Relaxed crystal structures

Rb2LiVF6 (Fm-3m), relaxed in r2SCAN+U:
{"group": "Fm-3m", "cell": {"a": 8.202}, "sites": [["Rb", "8c", 0.25, 0.25, 0.25], ["Li", "4a", 0, 0, 0], ["V", "4b", 0.5, 0.5, 0.5], ["F", "24e", 0.2612, 0, 0]]}

RbVF3 (Pm-3m), relaxed in r2SCAN+U:
{"group": "Pm-3m", "cell": {"a": 4.188}, "sites": [["Rb", "1a", 0, 0, 0], ["V", "1b", 0.5, 0.5, 0.5], ["F", "3c", 0, 0.5, 0.5]]}

VF2 (P42/mnm), relaxed in r2SCAN+U:
{"group": "P4_2/mnm", "cell": {"a": 4.825, "c": 3.223}, "sites": [["V", "2a", 0, 0, 0], ["F", "4f", 0.3042, 0.3042, 0]]}

RbVF3 (P63/mmc), relaxed in r2SCAN+U:
{"group": "P6_3/mmc", "cell": {"a": 5.991, "c": 5.314}, "sites": [["Rb", "2d", "1/3", "2/3", 0.75], ["V", "2a", 0, 0, 0], ["F", "6h", 0.1535, 0.307, 0.25]]}

Li2VF4 (Cmmm), relaxed in r2SCAN+U:
{"group": "Cmmm", "cell": {"a": 5.763, "b": 8.618, "c": 3}, "sites": [["V", "2a", 0, 0, 0], ["Li", "4f", 0.25, 0.25, 0.5], ["F", "4h", 0.2428, 0, 0.5], ["F", "4i", 0, 0.2379, 0]]}

Li2VF4 (Imma), relaxed in r2SCAN+U:
{"group": "Imma", "cell": {"a": 5.884, "b": 5.939, "c": 8.486}, "sites": [["V", "4a", 0, 0, 0], ["Li", "4d", 0.25, 0.25, 0.75], ["Li", "4e", 0, 0.25, 0.3675], ["F", "8h", 0, 0.985, 0.242], ["F", "8i", 0.2475, 0.25, 0.9923]]}

LiVF3 (R-3), relaxed in r2SCAN+U:
{"group": "R-3", "cell": {"a": 5.119, "c": 14.256}, "sites": [["Li", "6c", 0, 0, 0.3572], ["V", "6c", 0, 0, 0.1576], ["F", "18f", 0.309, -0.0061, 0.2511]]}

LiVF3 (R-3), relaxed in HSE06:
{"group": "R-3", "cell": {"a": 5.152, "c": 14.337}, "sites": [["Li", "6c", 0, 0, 0.361], ["V", "6c", 0, 0, 0.1584], ["F", "18f", 0.3109, -0.0042, 0.2497]]}

LiVF3 (P6322), relaxed in r2SCAN+U:
{"group": "P6_322", "cell": {"a": 5.021, "c": 5.125}, "sites": [["V", "2b", 0, 0, 0.25], ["Li", "2c", "1/3", "2/3", 0.25], ["F", "6g", 0.3242, 0, 0]]}

LiVF3 (P6322), relaxed in r2SCAN+U:
{"group": "P6_322", "cell": {"a": 5.045, "c": 4.736}, "sites": [["Li", "2b", 0, 0, 0.25], ["V", "2c", "1/3", "2/3", 0.25], ["F", "6g", 0.3138, 0, 0]]}

LiV2F6 (P42/mnm), relaxed in r2SCAN+U:
{"group": "P4_2/mnm", "cell": {"a": 4.67, "c": 9.264}, "sites": [["Li", "2a", 0, 0, 0], ["V", "4e", 0, 0, 0.3327], ["F", "4f", 0.3045, 0.3045, 0], ["F", "8j", 0.301, 0.301, 0.3316]]}

RbVF3 (R-3m), relaxed in r2SCAN+U:
{"group": "R-3m", "cell": {"a": 6.009, "c": 22.669}, "sites": [["Rb", "3a", 0, 0, 0], ["Rb", "6c", 0, 0, 0.2153], ["V", "3b", 0, 0, 0.5], ["V", "6c", 0, 0, 0.3822], ["F", "9e", 0.5, 0, 0], ["F", "18h", 0.1794, 0.8206, 0.1085]]}

RbVF3 (P63/mmc), relaxed in r2SCAN+U:
{"group": "P6_3/mmc", "cell": {"a": 5.989, "c": 9.956}, "sites": [["Rb", "2a", 0, 0, 0], ["Rb", "2c", "1/3", "2/3", 0.25], ["V", "4f", "1/3", "2/3", 0.6146], ["F", "6g", 0.5, 0, 0], ["F", "6h", 0.8202, 0.6404, 0.25]]}

RbVF3 (R-3m), relaxed in r2SCAN+U:
{"group": "R-3m", "cell": {"a": 5.991, "c": 29.806}, "sites": [["Rb", "6c", 0, 0, 0.1278], ["Rb", "6c", 0, 0, 0.2872], ["V", "3a", 0, 0, 0], ["V", "3b", 0, 0, 0.5], ["V", "6c", 0, 0, 0.4098], ["F", "18h", 0.154, 0.846, 0.4557], ["F", "18h", 0.1675, 0.8325, 0.6273]]}
